Relaxed structures: Fm-3m Al(111) on P6/mmm YCu5(0001)

13 cells of Al(111) on 4 of YCu5(0001), with [13-4] along [11-20]; the film is strained by −1.5% and −1.5% in the plane and +1.4% along its normal. The learned potential PET-MAD placed the film on the substrate, for up to three pairs of terminations. DFT then relaxed up to 6 Å on each side of the interface, with the rest of the substrate held and the rest of the film rigid, and the same atoms of each slab alone.

The interface (Al78Cu60Y12), relaxed in r2SCAN+rVV10:
150
Lattice="9.9897 0 0 -4.9949 8.6514 0 0 0 38.4" pbc="T T F"
Cu 2.495 1.444 7.378
Cu 7.49 1.444 7.378
Cu 0 2.886 7.378
Cu 4.995 2.886 7.378
Cu -0.002 5.769 7.378
Cu 4.993 5.769 7.378
Cu -2.497 7.211 7.378
Cu 2.498 7.211 7.378
Y 4.992 0.001 7.607
Y 9.987 0.001 7.607
Y 2.494 4.327 7.607
Y 7.489 4.327 7.607
Cu 2.497 0 9.393
Cu 7.492 0 9.393
Cu -1.249 2.163 9.393
Cu 1.25 2.164 9.395
Cu 3.746 2.163 9.393
Cu 6.245 2.164 9.395
Cu 0 4.326 9.393
Cu 4.995 4.326 9.393
Cu -3.746 6.489 9.393
Cu -1.247 6.49 9.395
Cu 1.249 6.489 9.393
Cu 3.747 6.49 9.395
Y 0 0.001 11.443
Y 4.995 0.001 11.443
Cu 2.498 1.443 11.393
Cu 7.493 1.443 11.393
Cu 0 2.884 11.394
Cu 4.995 2.884 11.394
Y -2.498 4.327 11.443
Y 2.497 4.327 11.443
Cu 0.001 5.768 11.393
Cu 4.996 5.768 11.393
Cu -2.497 7.21 11.394
Cu 2.497 7.21 11.394
Cu 2.494 0.025 13.398
Cu -1.227 2.148 13.402
Cu 1.254 2.188 13.402
Cu 3.764 2.184 13.397
Cu 6.27 2.162 13.397
Cu -0.024 4.319 13.402
Cu 5.019 4.336 13.404
Cu -1.272 6.496 13.398
Cu 1.233 6.471 13.397
Cu 3.743 6.467 13.402
Cu 6.225 6.506 13.404
Cu 2.502 8.63 13.398
Y 4.996 0.003 15.389
Cu 7.554 1.404 15.38
Cu 2.506 1.518 15.38
Cu 0.004 2.891 15.433
Cu 5.067 2.913 15.38
Cu -0.068 5.742 15.382
Cu 4.995 5.771 15.431
Cu 2.489 7.138 15.38
Cu -2.558 7.256 15.382
Y 0.003 0.007 15.545
Y -2.494 4.326 15.539
Y 2.496 4.329 15.551
Cu 2.575 0.21 17.386
Cu 6.391 1.995 17.393
Cu 3.956 2.226 17.386
Cu 1.026 6.469 17.385
Cu -1.418 6.628 17.393
Cu 2.462 8.448 17.381
Cu 8.846 1.972 17.46
Cu 1.378 2.357 17.468
Cu -0.218 4.347 17.46
Cu 5.225 4.317 17.467
Cu 3.623 6.3 17.474
Cu -3.857 6.694 17.469
Al 5 0.005 18.638
Al 0.352 1.286 19.414
Al -1.549 3.386 19.42
Al 1.216 3.99 19.415
Al 3.766 4.66 19.414
Al 6.582 5.267 19.413
Al 4.643 7.392 19.424
Al 7.634 0.839 19.513
Al 2.955 1.867 19.516
Al 5.59 2.7 19.52
Al -0.585 5.966 19.517
Al 2.043 6.793 19.516
Al -2.632 7.821 19.519
Al 9.226 0.221 21.766
Al 1.904 0.852 21.797
Al 4.584 1.515 21.769
Al 7.272 2.226 21.805
Al -0.006 2.876 21.752
Al 2.67 3.547 21.77
Al 5.335 4.214 21.797
Al -1.934 4.857 21.779
Al 0.786 5.542 21.797
Al 3.478 6.232 21.787
Al -3.842 6.833 21.79
Al -1.132 7.529 21.785
Al 1.512 8.235 21.77
Al 3.433 0.412 24.108
Al 6.122 1.077 24.108
Al 8.812 1.743 24.108
Al 1.512 2.408 24.108
Al 4.201 3.074 24.108
Al 6.891 3.739 24.108
Al -0.409 4.405 24.108
Al 2.28 5.07 24.108
Al 4.97 5.736 24.108
Al -2.33 6.401 24.108
Al 0.359 7.067 24.108
Al 3.049 7.732 24.108
Al -4.252 8.398 24.108
Al 7.659 0.634 26.437
Al 0.359 1.299 26.437
Al 3.049 1.965 26.437
Al 5.738 2.63 26.437
Al -1.562 3.296 26.437
Al 1.128 3.961 26.437
Al 3.817 4.627 26.437
Al 6.507 5.292 26.437
Al -0.793 5.958 26.437
Al 1.896 6.623 26.437
Al 4.586 7.289 26.437
Al -2.715 7.954 26.437
Al -0.025 8.62 26.437
Al 9.2 0.185 28.759
Al 1.9 0.851 28.759
Al 4.589 1.516 28.759
Al 7.279 2.182 28.759
Al -0.021 2.847 28.759
Al 2.668 3.513 28.759
Al 5.358 4.178 28.759
Al -1.942 4.844 28.759
Al 0.747 5.509 28.759
Al 3.437 6.175 28.759
Al -3.864 6.84 28.759
Al -1.174 7.506 28.759
Al 1.515 8.171 28.759
Al 3.434 0.4 31.099
Al 6.124 1.066 31.099
Al 8.813 1.731 31.099
Al 1.513 2.397 31.099
Al 4.202 3.062 31.099
Al 6.892 3.728 31.099
Al -0.408 4.393 31.099
Al 2.281 5.059 31.099
Al 4.971 5.724 31.099
Al -2.329 6.39 31.099
Al 0.36 7.055 31.099
Al 3.05 7.721 31.099
Al -4.25 8.386 31.099

The strained slab of Fm-3m Al(111) alone (Al78), relaxed in r2SCAN+rVV10:
78
Lattice="9.9897 0 0 -4.9949 8.6514 0 0 0 25.6" pbc="T T F"
Al 5.002 0.037 6.988
Al 7.691 0.702 6.988
Al 0.391 1.368 6.988
Al 3.081 2.033 6.988
Al 5.77 2.699 6.988
Al -1.53 3.364 6.988
Al 1.16 4.03 6.988
Al 3.849 4.695 6.988
Al 6.539 5.361 6.988
Al -0.761 6.026 6.988
Al 1.928 6.692 6.988
Al 4.618 7.357 6.988
Al -2.683 8.023 6.988
Al 9.221 0.242 9.338
Al 1.921 0.907 9.338
Al 4.611 1.573 9.338
Al 7.3 2.238 9.338
Al 0 2.904 9.338
Al 2.69 3.569 9.338
Al 5.379 4.234 9.338
Al -1.921 4.9 9.338
Al 0.768 5.566 9.338
Al 3.458 6.231 9.338
Al -3.842 6.896 9.338
Al -1.153 7.562 9.338
Al 1.537 8.227 9.338
Al 3.459 0.454 11.636
Al 6.148 1.12 11.636
Al 8.838 1.785 11.636
Al 1.537 2.451 11.636
Al 4.227 3.116 11.636
Al 6.917 3.782 11.636
Al -0.384 4.447 11.636
Al 2.306 5.113 11.636
Al 4.995 5.778 11.636
Al -2.305 6.444 11.636
Al 0.385 7.109 11.636
Al 3.074 7.775 11.636
Al -4.226 8.44 11.636
Al 4.995 0.011 13.965
Al 7.685 0.676 13.965
Al 0.385 1.342 13.965
Al 3.074 2.007 13.965
Al 5.764 2.673 13.965
Al -1.536 3.338 13.965
Al 1.153 4.004 13.965
Al 3.843 4.669 13.965
Al 6.532 5.335 13.965
Al -0.768 6 13.965
Al 1.922 6.666 13.965
Al 4.611 7.331 13.965
Al -2.689 7.997 13.965
Al 9.226 0.228 16.287
Al 1.925 0.893 16.287
Al 4.615 1.559 16.287
Al 7.304 2.224 16.287
Al 0.004 2.89 16.287
Al 2.694 3.555 16.287
Al 5.383 4.221 16.287
Al -1.917 4.886 16.287
Al 0.773 5.552 16.287
Al 3.462 6.217 16.287
Al -3.838 6.883 16.287
Al -1.148 7.548 16.287
Al 1.541 8.214 16.287
Al 3.46 0.443 18.627
Al 6.149 1.108 18.627
Al 8.839 1.774 18.627
Al 1.539 2.439 18.627
Al 4.228 3.105 18.627
Al 6.918 3.77 18.627
Al -0.383 4.436 18.627
Al 2.307 5.101 18.627
Al 4.997 5.767 18.627
Al -2.304 6.432 18.627
Al 0.386 7.098 18.627
Al 3.076 7.763 18.627
Al -4.225 8.429 18.627

The interface (Al78Cu60Y12), relaxed in r2SCAN+rVV10:
150
Lattice="9.9897 0 0 -4.9949 8.6514 0 0 0 38.4" pbc="T T F"
Cu 2.493 0.002 7.312
Cu 7.488 0.002 7.312
Cu 1.243 2.161 7.31
Cu 3.744 2.163 7.312
Cu 6.238 2.161 7.31
Cu 8.739 2.163 7.312
Cu -0.004 4.327 7.312
Cu 4.991 4.327 7.312
Cu -1.254 6.487 7.31
Cu 1.246 6.488 7.312
Cu 3.741 6.487 7.31
Cu 6.241 6.488 7.312
Y 4.994 0 9.183
Y 9.989 0 9.183
Y -2.498 4.326 9.183
Y 2.497 4.326 9.183
Cu 2.496 1.444 9.256
Cu 7.491 1.444 9.256
Cu 0.001 2.885 9.256
Cu 4.996 2.885 9.256
Cu -0.002 5.77 9.256
Cu 4.993 5.77 9.256
Cu -2.496 7.211 9.256
Cu 2.499 7.211 9.256
Cu 2.494 0 11.239
Cu 7.489 0 11.239
Cu 1.248 2.163 11.241
Cu 3.745 2.162 11.239
Cu 6.242 2.163 11.241
Cu 8.74 2.162 11.239
Cu -0.003 4.326 11.239
Cu 4.992 4.326 11.239
Cu -1.25 6.489 11.241
Cu 1.248 6.487 11.239
Cu 3.745 6.489 11.241
Cu 6.243 6.487 11.239
Y 2.495 4.328 13.116
Y 7.488 4.324 13.123
Y -0.004 8.65 13.125
Y 9.986 0 13.197
Cu 2.483 1.449 13.269
Cu 7.486 1.428 13.27
Cu -0.011 2.881 13.267
Cu 4.995 2.884 13.258
Cu -0.009 5.766 13.259
Cu 5 5.772 13.267
Cu -2.497 7.221 13.271
Cu 2.502 7.204 13.27
Cu 2.466 0.041 15.288
Cu 6.222 2.143 15.253
Cu 8.715 2.126 15.282
Cu 1.203 2.165 15.283
Cu 3.739 2.185 15.251
Cu -0.031 4.328 15.254
Cu 5.017 4.325 15.251
Cu -3.731 6.53 15.288
Cu -1.241 6.506 15.256
Cu 1.246 6.467 15.253
Cu 3.784 6.492 15.277
Cu 2.517 8.611 15.289
Y 4.996 0 16.817
Y 2.493 4.325 16.804
Y 7.481 4.327 16.814
Y 9.982 0.003 17.102
Cu 7.362 1.369 17.368
Cu 2.493 1.59 17.37
Cu -0.156 2.963 17.369
Cu 5.111 5.691 17.37
Cu -0.003 5.769 17.444
Cu 2.498 7.04 17.37
Cu -2.362 7.304 17.374
Cu 4.986 2.886 17.455
Al 0.954 2.563 19.436
Al -3.268 6.537 19.44
Al 2.294 8.211 19.431
Al 2.654 0.432 19.459
Al 5.42 1.381 19.494
Al 8.273 2.101 19.459
Al 3.46 3.273 19.485
Al 6.086 4.006 19.492
Al -1.088 4.643 19.479
Al 1.512 5.398 19.472
Al 4.022 6.122 19.459
Al -0.45 7.259 19.483
Al 9.972 0.002 19.959
Al 4.195 0.204 21.835
Al 6.898 0.886 21.82
Al 2.299 2.192 21.816
Al 4.973 2.872 21.825
Al 7.669 3.531 21.84
Al 0.393 4.205 21.807
Al 3.06 4.877 21.832
Al 5.729 5.531 21.818
Al -1.571 6.167 21.811
Al 1.116 6.884 21.814
Al 3.778 7.51 21.949
Al -3.441 8.156 21.948
Al -0.395 1.59 21.959
Al 8.413 0.405 24.185
Al 1.113 1.071 24.185
Al 3.803 1.736 24.185
Al 6.492 2.402 24.185
Al -0.808 3.067 24.185
Al 1.881 3.733 24.185
Al 4.571 4.398 24.185
Al -2.729 5.064 24.185
Al -0.04 5.729 24.185
Al 2.65 6.395 24.185
Al 5.339 7.06 24.185
Al -1.961 7.726 24.185
Al 0.729 8.391 24.185
Al 2.65 0.627 26.513
Al 5.339 1.293 26.513
Al 8.029 1.958 26.513
Al 0.729 2.624 26.513
Al 3.418 3.289 26.513
Al 6.108 3.955 26.513
Al -1.192 4.62 26.513
Al 1.497 5.286 26.513
Al 4.187 5.951 26.513
Al -3.114 6.617 26.513
Al -0.424 7.282 26.513
Al 2.266 7.948 26.513
Al 4.955 8.613 26.513
Al 4.19 0.179 28.835
Al 6.88 0.844 28.835
Al -0.42 1.51 28.835
Al 2.269 2.175 28.835
Al 4.959 2.841 28.835
Al 7.648 3.506 28.835
Al 0.348 4.172 28.835
Al 3.038 4.837 28.835
Al 5.727 5.503 28.835
Al -1.573 6.168 28.835
Al 1.116 6.834 28.835
Al 3.806 7.499 28.835
Al -3.494 8.165 28.835
Al 8.414 0.394 31.175
Al 1.114 1.059 31.175
Al 3.804 1.725 31.175
Al 6.493 2.39 31.175
Al -0.807 3.056 31.175
Al 1.883 3.721 31.175
Al 4.572 4.387 31.175
Al -2.728 5.052 31.175
Al -0.039 5.718 31.175
Al 2.651 6.383 31.175
Al 5.34 7.049 31.175
Al -1.96 7.714 31.175
Al 0.73 8.38 31.175
